Relaxed point defects in Cs2Li2ZrS4 (C222)

Each is one defect in a periodic cell, named by the atoms that it adds and removes. Nearby atoms may have rearranged, and its site needn't be the most stable one. Unless it was free, the lattice is the bulk crystal's, which may come from another functional.

One interstitial Li atom (Cs4Li5S8Zr2, net moment 1 μB), relaxed in r2SCAN+rVV10 with the lattice free:
19
Lattice="6.0685 -0.0001 0 -9.1026 6.9153 6.0023 -0.0003 -13.8301 0" pbc="T T T"
Zr 3.04 -13.76 0.053
Li 3.041 -6.845 0.117
S -1.386 -8.18 1.391
S 1.399 -5.51 1.391
S 1.516 -1.202 1.497
S -1.503 1.343 1.497
Cs 1.588 -10.232 1.595
Cs -1.576 -3.457 1.595
Li 0.006 -6.845 3.01
Li -3.028 0.07 3.01
Li 0.007 0.07 3.01
Cs -4.48 -3.457 4.425
Cs -1.575 3.598 4.425
S -1.503 -1.202 4.522
S -4.553 1.343 4.522
S -4.67 -8.18 4.628
S -1.386 -5.51 4.628
Li -3.028 -6.845 5.902
Zr -3.028 0.07 5.966

One interstitial H atom (Cs12HLi12S24Zr6, charge +1), relaxed in r2SCAN+rVV10:
55
Lattice="0 0 -12.1863 9.1484 -6.8439 -6.0931 -9.1484 -6.8439 -6.0931" pbc="T T T"
S -1.642 -12.397 -22.938
Cs -1.566 -10.337 -19.951
S 1.614 -12.313 -19.642
Zr -6.082 -6.876 -18.254
Zr 6.085 -6.861 -18.252
Li -0.025 -13.639 -18.228
Li -3.055 -6.883 -18.242
Li 3.121 -6.762 -18.055
S -1.293 -8.182 -16.947
S 1.393 -5.481 -16.867
S -1.677 -12.358 -16.829
S 4.665 -8.171 -16.824
S -4.657 -5.573 -16.84
Cs 1.542 -10.357 -16.499
Li 0.05 -6.859 -15.226
Li 6.062 -6.851 -15.197
Li -6.13 -6.822 -15.21
Cs -1.581 -10.286 -13.846
Cs -4.487 -3.507 -13.847
Cs 1.532 -3.423 -13.81
S 1.651 -12.412 -13.582
S 1.426 -8.174 -13.592
S -4.717 -8.127 -13.603
S -1.39 -5.562 -13.61
S 4.623 -5.554 -13.564
Li -3.071 -6.851 -12.225
Zr -0.023 -6.905 -12.182
Zr -6.108 -6.812 -12.159
Li 0.001 -0.002 -12.184
Li 3.021 -6.879 -12.14
Zr 6.056 -6.843 -12.142
S -1.503 -8.219 -10.824
S 4.633 -8.142 -10.71
S -4.637 -5.558 -10.745
S 1.61 -1.305 -10.748
Cs 1.49 -10.35 -10.581
S 1.324 -5.644 -10.637
Cs -4.569 -10.22 -10.526
Cs 4.485 -3.471 -10.475
Cs -1.51 -3.366 -10.545
Li -0.454 -6.763 -9.24
Li -6.048 -6.869 -9.11
Li 6.054 -6.835 -9.101
H 1.919 -7.113 -8.518
S 1.538 -8.097 -7.654
Cs -4.567 -3.419 -7.705
Cs 1.437 -3.286 -7.736
S -4.643 -8.184 -7.469
S -1.645 -1.276 -7.464
S 4.61 -5.559 -7.442
S -1.468 -5.48 -7.442
Zr 0.012 -6.765 -6.113
S 1.618 -1.268 -4.644
Cs -1.506 -3.335 -4.386
S -1.638 -1.293 -1.406

One interstitial H atom (Cs12HLi12S24Zr6, charge -1), loosely relaxed in r2SCAN+rVV10:
55
Lattice="0 0 -12.1863 9.1484 -6.8439 -6.0931 -9.1484 -6.8439 -6.0931" pbc="T T T"
S -1.61 -12.408 -23
Cs -1.606 -10.17 -19.982
Cs 4.549 -10.279 -19.947
S 1.398 -8.543 -19.64
Zr -6.074 -6.86 -18.29
Li -2.97 -6.863 -18.257
Zr 6.113 -6.889 -18.306
S -1.589 -12.382 -16.893
S 4.732 -8.18 -16.87
S -1.349 -8.135 -16.933
S -4.67 -5.564 -16.849
S 1.436 -5.547 -16.8
Cs -4.536 -10.263 -16.644
Cs 1.562 -10.231 -16.642
Li 0.016 -6.877 -15.312
Li 6.141 -6.874 -15.269
Li -6.051 -6.891 -15.237
Cs -1.498 -10.236 -13.91
Cs 1.51 -3.421 -13.891
S 1.646 -12.406 -13.615
S -4.648 -8.208 -13.588
S 1.449 -8.202 -13.602
S -7.497 -5.64 -13.63
S -1.411 -5.592 -13.606
S 4.707 -5.555 -13.641
Li 3.083 -6.862 -12.279
Zr -6.067 -6.883 -12.183
Li -3.004 -6.904 -12.184
Zr 0.041 -6.868 -12.195
Li -9.125 -6.836 -12.177
Zr 6.125 -6.84 -12.207
S 1.547 -5.48 -10.916
S -1.378 -8.172 -10.804
S 4.709 -8.152 -10.793
S -4.647 -5.554 -10.788
S 1.637 -1.31 -10.792
Cs 1.476 -10.355 -10.535
Cs -1.53 -3.543 -10.529
Li 6.221 -6.878 -9.169
Li -6.063 -6.852 -9.143
Li 0.768 -6.723 -9.017
Cs -4.557 -3.434 -7.762
Cs 1.377 -3.19 -7.764
S 4.814 -5.541 -7.631
S -4.674 -8.177 -7.522
H 1.39 -5.848 -7.507
S -1.516 -5.522 -7.488
S -1.61 -1.303 -7.524
Li 2.902 -6.669 -6.758
Zr 0.131 -6.774 -6.237
S 1.638 -1.291 -4.647
Cs 4.51 -3.543 -4.496
Cs -1.539 -3.51 -4.448
S -1.592 -1.372 -1.415
Li 0.015 -0.03 -0.026
